Relaxed surfaces of PtSn2Se2 (Pca21)

Miller indices refer to the conventional cell with roughly a = 6.2 Å, b = 12.3 Å, c = 6.2 Å. A slab's termination, or an adsorbate's site, needn't be the most stable one. Unless it was free, the lattice is the bulk crystal's, which may come from another functional.

A (010) slab (4 Pt, 8 Se and 8 Sn atoms), relaxed in r2SCAN+rVV10:
20
Lattice="6.2581 0 0 0 6.3113 0 0 0 23.9421" pbc="T T F"
Sn 0.063 0.114 7.151
Sn 3.192 3.042 7.151
Se 2.676 0.512 7.876
Se 5.805 2.644 7.876
Se 2.503 3.918 9.664
Se 5.632 5.549 9.664
Pt 0.159 3.178 10.368
Pt 3.288 6.289 10.368
Sn 0.92 0.785 11.153
Sn 4.049 2.37 11.153
Sn 0.92 3.941 12.789
Sn 4.049 5.526 12.789
Pt 0.159 0.022 13.574
Pt 3.288 3.133 13.574
Se 2.503 0.762 14.278
Se 5.632 2.393 14.278
Se 2.676 3.668 16.066
Se 5.805 5.799 16.066
Sn 0.063 3.269 16.791
Sn 3.192 6.197 16.791
